AgGa3P2Se2 (P-4m2)

This crystal was modelled from AgGa3As2Se2 (P-4m2; itself a constructed crystal) by replacing As by P.

We optimised the atoms and lattice with plane-wave HSE06 in VASP, keeping the symmetry. We then ran SCAN (GPAW) on the result. For comparison we relaxed it with r2SCAN (VASP) and the machine-learned potential PET-MAD-S 1.6.

Computing times, on virtual CPUs of a shared Intel Xeon server
Method | k-points | One run
HSE06 (VASP) | 3×3×1 | not given
r2SCAN (VASP) | 6×6×2 | not given
SCAN (GPAW) | 6×6×2 | 2.4 min on 2 CPUs
ωB97X (VASP) | 4×4×1 | not given
PET-MAD-S 1.6 | n/a | under 1 s on 1 CPU
One run is the wall time to compute the 8-atom cell from scratch, at fixed geometry with those k-points, plus any analysis of its bands, orbitals and charges, which differs between methods. Semilocal runs correct the energies, forces and stresses of HSE06 (VASP) for a coarse k-mesh, and a single run's time leaves them out.

The formation energy's elemental references include orthorhombic P. The HSE06 k-mesh is coarse, which can put its gap about 0.1 eV off.

The crystal is tetragonal, P-4m2 (No. 115), with a = 3.901 Å, c = 11.882 Å. Its sites are Ga 1d (0, 0, 1/2), 2f (1/2, 1/2, 0.2731); P 2g (0, 1/2, 0.3862); Se 2g (1/2, 0, 0.1515); Ag 1a (0, 0, 0). Ag has 4 Se at 2.65 Å.

At 0 K, PET-MAD-S 1.6 finds no imaginary vibration in a supercell of 32 atoms.

Band gap (eV): HSE06 gives 1.62, r2SCAN gives 1.00, SCAN gives 0.93
Formation energy (eV/atom): HSE06 gives −0.531, r2SCAN gives −0.511, PET-MAD-S 1.6 gives −0.517
Volume per atom (Å³): HSE06 gives 22.60, r2SCAN gives 22.47, PET-MAD-S 1.6 gives 22.46
Bulk modulus (GPa): PET-MAD-S 1.6 gives 64
Harmonic-mean electron mass (m_e): r2SCAN gives 0.113
Harmonic-mean hole mass (m_e): r2SCAN gives 0.30

In HSE06 the gap is direct; the valence edge is mainly Se p and P p. ωB97X typically makes a semiconductor's gap 4.2 eV too wide. The hybrid ωB97X in the program VASP disagrees on the band gap, giving 6.08 eV. PBEsol+D3(BJ) in the program GPAW disagrees on the band gap, giving 0.49 eV.